Relaxed point defects in Pm2O3 (P-3m1)

Each is one defect in a periodic cell, named by the atoms that it adds and removes. Nearby atoms may have rearranged, and its site needn't be the most stable one. Unless it was free, the lattice is the bulk crystal's, which may come from another functional.

One interstitial H atom (HO9Pm6, net moment 1 μB), relaxed in r2SCAN with the lattice free:
16
Lattice="-0.0003 -0.0001 5.9593 5.7304 3.3085 -0.0004 -5.7299 3.3075 0.0002" pbc="T T T"
O 0.008 0.005 0.014
O -1.902 3.313 0.012
O 1.918 3.313 0.011
Pm -3.824 2.217 1.492
Pm 0.008 2.197 1.492
Pm 3.839 2.217 1.492
O -1.927 1.121 2.112
O 1.942 1.122 2.112
O 0.008 4.387 2.112
H 0.006 0.004 2.996
O -3.789 2.196 3.873
O 0.008 2.238 3.872
O 3.804 2.197 3.872
Pm -1.891 1.101 4.493
Pm 1.907 1.101 4.493
Pm 0.008 4.428 4.493
